Relaxed structures: Al0.0625Ga0.9375As/GaAs on GaAs(110)

Each layer is strained to the substrate's lattice, and an alloy is one quasirandom cell.

A superlattice of the two layers (Al2As64Ga62), relaxed in r2SCAN:
128
Lattice="7.9917 0 0 0 11.302 0 0 0 31.9632" pbc="T T T"
Al 0 0 0.999
As 1.998 4.238 0.999
As 5.994 4.238 0.999
Ga 0 5.651 0.999
Ga 3.996 5.651 0.999
As 1.996 9.889 0.999
As 5.995 9.889 0.999
Ga 3.996 11.299 0.999
As 0 1.413 2.995
As 3.996 1.413 2.996
Ga 1.998 2.827 2.998
Ga 5.994 2.827 2.998
As 0 7.064 2.996
As 3.996 7.062 2.997
Ga 2 8.475 2.996
Ga 5.992 8.475 2.996
Ga 0 0.003 4.994
Ga 3.996 0 4.994
As 1.999 4.24 4.994
As 5.992 4.24 4.994
Ga 0 5.651 4.994
Ga 3.996 5.651 4.994
As 1.998 9.889 4.994
As 5.994 9.889 4.994
As 0 1.413 6.992
As 3.996 1.413 6.991
Ga 1.998 2.827 6.989
Ga 5.994 2.827 6.989
As 0 7.064 6.991
As 3.996 7.062 6.99
Ga 2 8.475 6.991
Ga 5.992 8.475 6.991
Al 0 0 8.989
As 1.998 4.238 8.989
As 5.994 4.238 8.989
Ga 0 5.651 8.989
Ga 3.996 5.651 8.989
As 1.996 9.889 8.989
As 5.995 9.889 8.989
Ga 3.996 11.299 8.989
As 0 1.413 10.985
As 3.996 1.413 10.986
Ga 1.998 2.827 10.988
Ga 5.994 2.827 10.988
As 0 7.064 10.986
As 3.996 7.062 10.987
Ga 2 8.475 10.986
Ga 5.992 8.475 10.986
Ga 0 0.003 12.984
Ga 3.996 0 12.984
As 1.999 4.24 12.984
As 5.992 4.24 12.984
Ga 0 5.651 12.984
Ga 3.996 5.651 12.984
As 1.998 9.889 12.984
As 5.994 9.889 12.984
As 0 1.413 14.982
As 3.996 1.413 14.981
Ga 1.998 2.827 14.979
Ga 5.994 2.827 14.979
As 0 7.064 14.981
As 3.996 7.062 14.98
Ga 2 8.475 14.981
Ga 5.992 8.475 14.981
Ga 0 0 16.979
Ga 3.996 0 16.979
As 1.998 4.238 16.979
As 5.994 4.238 16.979
Ga 0 5.651 16.979
Ga 3.996 5.651 16.979
As 1.998 9.889 16.979
As 5.994 9.889 16.979
As 0 1.413 18.977
As 3.996 1.413 18.977
Ga 1.998 2.825 18.977
Ga 5.994 2.825 18.977
As 0 7.064 18.977
As 3.996 7.064 18.977
Ga 1.998 8.476 18.977
Ga 5.994 8.476 18.977
Ga 0 0 20.975
Ga 3.996 0 20.975
As 1.998 4.238 20.975
As 5.994 4.238 20.975
Ga 0 5.651 20.975
Ga 3.996 5.651 20.975
As 1.998 9.889 20.975
As 5.994 9.889 20.975
As 0 1.413 22.973
As 3.996 1.413 22.973
Ga 1.998 2.825 22.973
Ga 5.994 2.825 22.973
As 0 7.064 22.973
As 3.996 7.064 22.973
Ga 1.998 8.476 22.973
Ga 5.994 8.476 22.973
Ga 0 0 24.97
Ga 3.996 0 24.97
As 1.998 4.238 24.97
As 5.994 4.238 24.97
Ga 0 5.651 24.97
Ga 3.996 5.651 24.97
As 1.998 9.889 24.97
As 5.994 9.889 24.97
As 0 1.413 26.968
As 3.996 1.413 26.968
Ga 1.998 2.825 26.968
Ga 5.994 2.825 26.968
As 0 7.064 26.968
As 3.996 7.064 26.968
Ga 1.998 8.476 26.968
Ga 5.994 8.476 26.968
Ga 0 0 28.966
Ga 3.996 0 28.966
As 1.998 4.238 28.966
As 5.994 4.238 28.966
Ga 0 5.651 28.966
Ga 3.996 5.651 28.966
As 1.998 9.889 28.966
As 5.994 9.889 28.966
As 0 1.413 30.964
As 3.996 1.413 30.964
Ga 1.998 2.825 30.964
Ga 5.994 2.825 30.964
As 0 7.064 30.964
As 3.996 7.064 30.964
Ga 1.998 8.476 30.964
Ga 5.994 8.476 30.964
